Relaxed surfaces of Fe3Zn (Fm-3m)

Miller indices refer to the conventional cell with roughly a = 5.8 Å. A slab's termination, or an adsorbate's site, needn't be the most stable one. Unless it was free, the lattice is the bulk crystal's, which may come from another functional.

A (100) slab (18 Fe and 6 Zn atoms, net moment 45 μB), relaxed in RPBE:
24
Lattice="4.1468 0 0 0 8.2936 0 0 0 22.9367" pbc="T T F"
Zn 0 5.97 7.086
Fe 2.073 4.238 7.316
Zn 0 0.022 8.464
Fe 2.073 2.025 8.614
Fe 0 4.038 8.636
Fe 2.073 6.29 8.581
Fe 2.073 0.021 10.025
Fe 0 2.041 9.99
Fe 2.073 4.141 9.972
Fe 0 6.207 9.973
Zn 2.073 2.073 11.468
Fe 0 4.166 11.466
Zn 2.073 6.22 11.468
Fe 0 8.274 11.471
Fe 0 2.106 12.947
Fe 2.073 4.126 12.911
Fe 2.073 0.005 12.965
Fe 0 6.233 12.963
Fe 0 0.108 14.301
Fe 2.073 2.122 14.323
Fe 2.073 6.15 14.356
Zn 0 4.125 14.473
Fe 2.073 8.202 15.621
Zn 0 6.471 15.851

A (100) slab with H added as an adsorbate (36 Fe, 1 H and 12 Zn atoms, net moment 89.8 μB), relaxed in RPBE with the first 28 atoms held:
49
Lattice="8.2936 0 0 0 8.2936 0 0 0 22.9367" pbc="T T F"
Zn 0 5.97 5.836
Zn 4.147 5.97 5.836
Fe 2.073 4.238 6.066
Fe 6.22 4.238 6.066
Zn 0 0.022 7.214
Zn 4.147 0.022 7.214
Fe 2.073 6.29 7.331
Fe 6.22 6.29 7.331
Fe 2.073 2.025 7.364
Fe 6.22 2.025 7.364
Fe 0 4.038 7.386
Fe 4.147 4.038 7.386
Fe 0 2.041 8.74
Fe 4.147 2.041 8.74
Fe 2.073 4.141 8.722
Fe 6.22 4.141 8.722
Fe 0 6.207 8.723
Fe 4.147 6.207 8.723
Fe 2.073 0.021 8.775
Fe 6.22 0.021 8.775
Zn 2.073 2.073 10.218
Zn 6.22 2.073 10.218
Fe 0 4.166 10.216
Fe 4.147 4.166 10.216
Zn 2.073 6.22 10.218
Zn 6.22 6.22 10.218
Fe 0 8.274 10.221
Fe 4.147 8.274 10.221
Fe 6.253 0.007 11.719
Fe 4.131 2.108 11.696
Fe 8.287 2.118 11.675
Fe 2.075 4.117 11.656
Fe 6.219 4.125 11.664
Fe 4.149 6.227 11.71
Fe 0.003 6.265 11.717
Fe 2.078 8.284 11.707
Fe 4.159 0.102 13.036
Fe 0.03 0.18 13.125
Fe 2.072 2.115 13.105
Fe 6.189 2.122 13.066
Fe 2.087 6.137 13.087
Fe 6.229 6.16 13.101
Zn 0.003 4.147 13.194
Zn 4.141 4.12 13.223
H 0.973 1.202 14.304
Fe 2.111 8.191 14.387
Fe 6.206 8.199 14.375
Zn 0.02 6.468 14.58
Zn 4.133 6.462 14.594

A (100) slab with H added as an adsorbate (36 Fe, 1 H and 12 Zn atoms, net moment 89.7 μB), relaxed in RPBE with the first 28 atoms held:
49
Lattice="8.2936 0 0 0 8.2936 0 0 0 22.9367" pbc="T T F"
Zn 0 5.97 5.836
Zn 4.147 5.97 5.836
Fe 2.073 4.238 6.066
Fe 6.22 4.238 6.066
Zn 0 0.022 7.214
Zn 4.147 0.022 7.214
Fe 2.073 6.29 7.331
Fe 6.22 6.29 7.331
Fe 2.073 2.025 7.364
Fe 6.22 2.025 7.364
Fe 0 4.038 7.386
Fe 4.147 4.038 7.386
Fe 0 2.041 8.74
Fe 4.147 2.041 8.74
Fe 2.073 4.141 8.722
Fe 6.22 4.141 8.722
Fe 0 6.207 8.723
Fe 4.147 6.207 8.723
Fe 2.073 0.021 8.775
Fe 6.22 0.021 8.775
Zn 2.073 2.073 10.218
Zn 6.22 2.073 10.218
Fe 0 4.166 10.216
Fe 4.147 4.166 10.216
Zn 2.073 6.22 10.218
Zn 6.22 6.22 10.218
Fe 0 8.274 10.221
Fe 4.147 8.274 10.221
Fe 6.22 0.006 11.708
Fe 0.003 2.115 11.685
Fe 4.144 2.115 11.685
Fe 2.073 4.123 11.66
Fe 6.22 4.124 11.667
Fe 0.002 6.238 11.72
Fe 4.144 6.238 11.72
Fe 2.073 8.285 11.698
Fe 4.149 0.123 13.046
Fe 8.291 0.123 13.046
Fe 2.073 2.087 13.116
Fe 6.22 2.116 13.06
Fe 2.073 6.15 13.086
Fe 6.22 6.152 13.119
Zn 0.009 4.127 13.222
Zn 4.138 4.127 13.222
Fe 6.22 8.195 14.372
Fe 2.073 8.259 14.393
Zn 0.037 6.485 14.594
Zn 4.11 6.485 14.594
H 2.073 1.618 14.779

A (100) slab with H added as an adsorbate (36 Fe, 1 H and 12 Zn atoms, net moment 90 μB), relaxed in RPBE with the first 28 atoms held:
49
Lattice="8.2936 0 0 0 8.2936 0 0 0 22.9367" pbc="T T F"
Zn 0 5.97 5.836
Zn 4.147 5.97 5.836
Fe 2.073 4.238 6.066
Fe 6.22 4.238 6.066
Zn 0 0.022 7.214
Zn 4.147 0.022 7.214
Fe 2.073 6.29 7.331
Fe 6.22 6.29 7.331
Fe 2.073 2.025 7.364
Fe 6.22 2.025 7.364
Fe 0 4.038 7.386
Fe 4.147 4.038 7.386
Fe 0 2.041 8.74
Fe 4.147 2.041 8.74
Fe 2.073 4.141 8.722
Fe 6.22 4.141 8.722
Fe 0 6.207 8.723
Fe 4.147 6.207 8.723
Fe 2.073 0.021 8.775
Fe 6.22 0.021 8.775
Zn 2.073 2.073 10.218
Zn 6.22 2.073 10.218
Fe 0 4.166 10.216
Fe 4.147 4.166 10.216
Zn 2.073 6.22 10.218
Zn 6.22 6.22 10.218
Fe 0 8.274 10.221
Fe 4.147 8.274 10.221
Fe 2.077 0.005 11.723
Fe 6.217 0.005 11.723
Fe 0 2.08 11.688
Fe 4.147 2.104 11.704
Fe 2.075 4.124 11.655
Fe 6.218 4.124 11.655
Fe 0 6.233 11.7
Fe 4.147 6.245 11.717
Fe 0 0.087 13.1
Fe 4.147 0.124 13.079
Fe 2.08 2.134 13.077
Fe 6.213 2.134 13.077
Fe 2.083 6.148 13.099
Fe 6.21 6.148 13.099
Zn 0 4.108 13.19
Zn 4.147 4.139 13.219
Fe 2.016 8.217 14.393
Fe 6.277 8.217 14.393
Zn 0 6.343 14.558
Zn 4.147 6.507 14.609
H 0 0.37 14.757

A (100) slab with N added as an adsorbate (36 Fe, 1 N and 12 Zn atoms, net moment 87.7 μB), relaxed in RPBE with the first 28 atoms held:
49
Lattice="8.2936 0 0 0 8.2936 0 0 0 22.9367" pbc="T T F"
Zn 0 5.97 5.836
Zn 4.147 5.97 5.836
Fe 2.073 4.238 6.066
Fe 6.22 4.238 6.066
Zn 0 0.022 7.214
Zn 4.147 0.022 7.214
Fe 2.073 6.29 7.331
Fe 6.22 6.29 7.331
Fe 2.073 2.025 7.364
Fe 6.22 2.025 7.364
Fe 0 4.038 7.386
Fe 4.147 4.038 7.386
Fe 0 2.041 8.74
Fe 4.147 2.041 8.74
Fe 2.073 4.141 8.722
Fe 6.22 4.141 8.722
Fe 0 6.207 8.723
Fe 4.147 6.207 8.723
Fe 2.073 0.021 8.775
Fe 6.22 0.021 8.775
Zn 2.073 2.073 10.218
Zn 6.22 2.073 10.218
Fe 0 4.166 10.216
Fe 4.147 4.166 10.216
Zn 2.073 6.22 10.218
Zn 6.22 6.22 10.218
Fe 0 8.274 10.221
Fe 4.147 8.274 10.221
Fe 6.254 0.006 11.727
Fe 4.135 2.08 11.694
Fe 8.281 2.111 11.652
Fe 2.069 4.124 11.665
Fe 6.218 4.126 11.655
Fe 4.157 6.223 11.707
Fe 0.01 6.289 11.729
Fe 2.088 8.275 11.697
Fe 6.174 2.11 13.047
Fe 4.168 0.07 13.057
Fe 2.049 2.071 13.057
Fe 2.099 6.162 13.064
Fe 6.234 6.154 13.093
Fe 0.028 0.27 13.24
Zn 4.133 4.1 13.199
Zn 8.288 4.147 13.172
N 1.118 1.234 14.353
Fe 6.206 8.207 14.371
Zn 0.038 6.435 14.534
Fe 2.176 8.124 14.48
Zn 4.169 6.412 14.599

A (100) slab (36 Fe and 12 Zn atoms, net moment 90.2 μB), relaxed in RPBE with the first 28 atoms held:
48
Lattice="8.2936 0 0 0 8.2936 0 0 0 22.9367" pbc="T T F"
Zn 0 5.97 5.836
Zn 4.147 5.97 5.836
Fe 2.073 4.238 6.066
Fe 6.22 4.238 6.066
Zn 0 0.022 7.214
Zn 4.147 0.022 7.214
Fe 2.073 6.29 7.331
Fe 6.22 6.29 7.331
Fe 2.073 2.025 7.364
Fe 6.22 2.025 7.364
Fe 0 4.038 7.386
Fe 4.147 4.038 7.386
Fe 0 2.041 8.74
Fe 4.147 2.041 8.74
Fe 2.073 4.141 8.722
Fe 6.22 4.141 8.722
Fe 0 6.207 8.723
Fe 4.147 6.207 8.723
Fe 2.073 0.021 8.775
Fe 6.22 0.021 8.775
Zn 2.073 2.073 10.218
Zn 6.22 2.073 10.218
Fe 0 4.166 10.216
Fe 4.147 4.166 10.216
Zn 2.073 6.22 10.218
Zn 6.22 6.22 10.218
Fe 0 8.274 10.221
Fe 4.147 8.274 10.221
Fe 2.073 0.005 11.714
Fe 6.221 0.005 11.714
Fe 0 2.111 11.696
Fe 4.147 2.111 11.695
Fe 2.072 4.126 11.663
Fe 6.221 4.125 11.662
Fe 0 6.233 11.716
Fe 4.147 6.233 11.714
Fe 4.147 0.117 13.049
Fe 0 0.116 13.05
Fe 2.075 2.12 13.075
Fe 6.219 2.121 13.076
Fe 6.219 6.147 13.106
Fe 2.074 6.151 13.106
Zn -0.001 4.124 13.23
Zn 4.147 4.126 13.227
Fe 2.074 8.204 14.371
Fe 6.219 8.202 14.369
Zn -0.001 6.476 14.599
Zn 4.147 6.477 14.598
